Relaxed structures: Fm-3m PbS(111) on P63/mmc MoTe2(0001)

6 cells of PbS(111) on 8 of MoTe2(0001), with [1-21] along [11-20]; the film is strained by −2.6% and −2.6% in the plane and +3.2% along its normal. The learned potential PET-MAD placed the film on the substrate, for up to three pairs of terminations. DFT then relaxed up to 6 Å on each side of the interface, with the rest of the substrate held and the rest of the film rigid, and the same atoms of each slab alone.

The interface (32 Mo, 42 Pb, 42 S and 64 Te atoms), relaxed in r2SCAN+rVV10:
180
Lattice="7.0916 0 0 0 12.2831 0 0 0 67.2" pbc="T T F"
Te 1.768 1.024 7.478
Te 5.314 1.024 7.478
Te 3.541 4.094 7.478
Te 7.087 4.094 7.478
Te 1.768 7.165 7.478
Te 5.314 7.165 7.478
Te 3.541 10.236 7.478
Te 7.087 10.236 7.478
Mo 3.539 2.048 9.268
Mo 7.085 2.048 9.268
Mo 1.766 5.119 9.268
Mo 5.312 5.119 9.268
Mo 3.539 8.19 9.268
Mo 7.085 8.19 9.268
Mo 1.766 11.26 9.268
Mo 5.312 11.26 9.268
Te 1.767 1.024 11.062
Te 5.313 1.024 11.062
Te 3.54 4.094 11.062
Te 7.086 4.094 11.062
Te 1.767 7.165 11.062
Te 5.313 7.165 11.062
Te 3.54 10.236 11.062
Te 7.086 10.236 11.062
Te 0 2.047 14.539
Te 3.546 2.047 14.539
Te 1.773 5.118 14.539
Te 5.319 5.118 14.539
Te 0 8.189 14.539
Te 3.546 8.189 14.539
Te 1.773 11.259 14.539
Te 5.319 11.259 14.539
Mo 1.773 1.024 16.335
Mo 5.319 1.024 16.335
Mo 0 4.094 16.335
Mo 3.546 4.094 16.335
Mo 1.773 7.165 16.335
Mo 5.319 7.165 16.335
Mo 0 10.236 16.335
Mo 3.546 10.236 16.335
Te 0 2.047 18.13
Te 3.546 2.047 18.13
Te 1.773 5.118 18.13
Te 5.319 5.118 18.13
Te 0 8.189 18.13
Te 3.546 8.189 18.13
Te 1.773 11.259 18.13
Te 5.319 11.259 18.13
Te 1.773 1.024 21.659
Te 5.319 1.024 21.659
Te 0 4.094 21.659
Te 3.546 4.094 21.659
Te 1.773 7.165 21.659
Te 5.319 7.165 21.659
Te 0 10.236 21.659
Te 3.546 10.236 21.659
Mo 0 2.047 23.454
Mo 3.546 2.047 23.454
Mo 1.773 5.118 23.454
Mo 5.319 5.118 23.454
Mo 0 8.189 23.454
Mo 3.546 8.189 23.454
Mo 1.773 11.259 23.454
Mo 5.319 11.259 23.454
Te 1.773 1.024 25.25
Te 5.319 1.024 25.25
Te 0 4.094 25.25
Te 3.546 4.094 25.25
Te 1.773 7.165 25.25
Te 5.319 7.165 25.25
Te 0 10.236 25.25
Te 3.546 10.236 25.25
Te 0.013 2.021 28.74
Te 1.785 5.117 28.711
Te 5.35 5.119 28.723
Te 0.012 8.211 28.724
Te 3.554 8.197 28.748
Te 3.556 2.042 28.762
Te 1.79 11.258 28.763
Te 5.333 11.259 28.771
Mo 0.033 4.071 30.512
Mo 3.559 4.128 30.514
Mo 1.756 7.154 30.514
Mo 5.356 7.171 30.517
Mo 1.77 1.017 30.556
Mo 5.341 1.03 30.558
Mo 0.024 10.229 30.557
Mo 3.556 10.24 30.561
Te 3.55 2.092 32.304
Te 1.779 5.119 32.317
Te 5.367 5.119 32.285
Te 3.547 8.147 32.288
Te 0.013 8.18 32.347
Te 0.013 2.055 32.361
Te 1.79 11.257 32.369
Te 5.338 11.257 32.351
Pb 4.081 0.922 35.632
Pb 3.918 5.069 35.586
Pb 4.066 9.253 35.629
S 5.286 3.047 36.819
S 5.271 7.115 36.785
S 1.848 0.989 37.049
S 5.37 11.226 37.018
S 1.774 5.082 37.129
S 1.839 9.175 37.056
Pb 2.934 3.03 38.72
Pb 2.936 7.133 38.715
Pb 2.928 11.224 38.739
Pb 6.547 1.002 38.788
Pb 6.52 5.084 38.791
Pb 6.545 9.161 38.789
S 0.568 11.219 40.446
S 0.595 3.058 40.466
S 0.6 7.111 40.467
S 4.208 0.985 40.578
S 4.196 5.082 40.595
S 4.207 9.179 40.58
Pb 1.808 0.988 42.285
Pb 5.354 3.035 42.285
Pb 1.808 5.082 42.285
Pb 5.354 7.129 42.285
Pb 1.808 9.177 42.285
Pb 5.354 11.224 42.285
S 6.536 0.988 44.056
S 2.99 3.035 44.056
S 6.536 5.082 44.056
S 2.99 7.129 44.056
S 6.536 9.177 44.056
S 2.99 11.224 44.056
Pb 4.172 0.988 45.827
Pb 0.626 3.035 45.827
Pb 4.172 5.082 45.827
Pb 0.626 7.129 45.827
Pb 4.172 9.177 45.827
Pb 0.626 11.224 45.827
S 1.808 0.988 47.598
S 5.354 3.035 47.598
S 1.808 5.082 47.598
S 5.354 7.129 47.598
S 1.808 9.177 47.598
S 5.354 11.224 47.598
Pb 6.536 0.988 49.369
Pb 2.99 3.035 49.369
Pb 6.536 5.082 49.369
Pb 2.99 7.129 49.369
Pb 6.536 9.177 49.369
Pb 2.99 11.224 49.369
S 4.172 0.988 51.14
S 0.626 3.035 51.14
S 4.172 5.082 51.14
S 0.626 7.129 51.14
S 4.172 9.177 51.14
S 0.626 11.224 51.14
Pb 1.808 0.988 52.911
Pb 5.354 3.035 52.911
Pb 1.808 5.082 52.911
Pb 5.354 7.129 52.911
Pb 1.808 9.177 52.911
Pb 5.354 11.224 52.911
S 6.485 0.986 54.626
S 6.485 5.08 54.626
S 6.485 9.175 54.626
S 3.056 3.031 54.757
S 3.056 7.126 54.757
S 3.056 11.22 54.757
Pb 4.175 0.985 56.458
Pb 0.665 3.035 56.48
Pb 4.175 5.08 56.458
Pb 0.665 7.129 56.48
Pb 4.175 9.174 56.458
Pb 0.665 11.223 56.48
S 1.746 0.989 58.134
S 1.746 5.083 58.134
S 1.746 9.177 58.134
S 5.495 3.029 58.41
S 5.495 7.123 58.41
S 5.495 11.217 58.41
Pb 6.744 0.984 59.716
Pb 6.744 5.078 59.716
Pb 6.744 9.172 59.716

The strained slab of Fm-3m PbS(111) alone (42 Pb and 42 S atoms), relaxed in r2SCAN+rVV10:
84
Lattice="7.0916 0 0 0 12.2831 0 0 0 38.4" pbc="T T F"
Pb 3.988 0.987 7.151
Pb 3.989 5.08 7.151
Pb 3.989 9.175 7.152
S 5.259 3.033 8.429
S 5.259 7.128 8.429
S 5.258 11.223 8.431
S 1.837 0.987 8.681
S 1.838 5.08 8.681
S 1.838 9.176 8.681
Pb 2.937 3.034 10.318
Pb 2.937 7.129 10.318
Pb 2.936 11.224 10.319
Pb 6.527 0.986 10.372
Pb 6.528 5.08 10.371
Pb 6.528 9.175 10.372
S 0.572 3.033 12.037
S 0.572 7.127 12.036
S 0.571 11.222 12.037
S 4.204 0.986 12.188
S 4.204 5.08 12.187
S 4.204 9.174 12.187
Pb 1.804 0.984 13.884
Pb 5.35 3.031 13.884
Pb 1.804 5.078 13.884
Pb 5.35 7.126 13.884
Pb 1.804 9.173 13.884
Pb 5.35 11.22 13.884
S 6.532 0.984 15.655
S 2.986 3.031 15.655
S 6.532 5.078 15.655
S 2.986 7.126 15.655
S 6.532 9.173 15.655
S 2.986 11.22 15.655
Pb 4.168 0.984 17.426
Pb 0.622 3.031 17.426
Pb 4.168 5.078 17.426
Pb 0.622 7.126 17.426
Pb 4.168 9.173 17.426
Pb 0.622 11.22 17.426
S 1.804 0.984 19.197
S 5.35 3.031 19.197
S 1.804 5.078 19.197
S 5.35 7.126 19.197
S 1.804 9.173 19.197
S 5.35 11.22 19.197
Pb 6.532 0.984 20.968
Pb 2.986 3.031 20.968
Pb 6.532 5.078 20.968
Pb 2.986 7.126 20.968
Pb 6.532 9.173 20.968
Pb 2.986 11.22 20.968
S 4.168 0.984 22.739
S 0.622 3.031 22.739
S 4.168 5.078 22.739
S 0.622 7.126 22.739
S 4.168 9.173 22.739
S 0.622 11.22 22.739
Pb 1.804 0.984 24.511
Pb 5.35 3.031 24.511
Pb 1.804 5.078 24.511
Pb 5.35 7.126 24.511
Pb 1.804 9.173 24.511
Pb 5.35 11.22 24.511
S 6.481 0.982 26.226
S 6.481 5.077 26.226
S 6.481 9.171 26.226
S 3.052 3.028 26.357
S 3.052 7.122 26.357
S 3.052 11.216 26.357
Pb 4.171 0.982 28.058
Pb 0.661 3.031 28.08
Pb 4.171 5.076 28.058
Pb 0.661 7.125 28.08
Pb 4.171 9.17 28.058
Pb 0.661 11.22 28.08
S 1.742 0.985 29.733
S 1.742 5.079 29.733
S 1.742 9.173 29.733
S 5.492 3.025 30.01
S 5.492 7.119 30.01
S 5.492 11.214 30.01
Pb 6.74 0.98 31.316
Pb 6.74 5.074 31.316
Pb 6.74 9.168 31.316
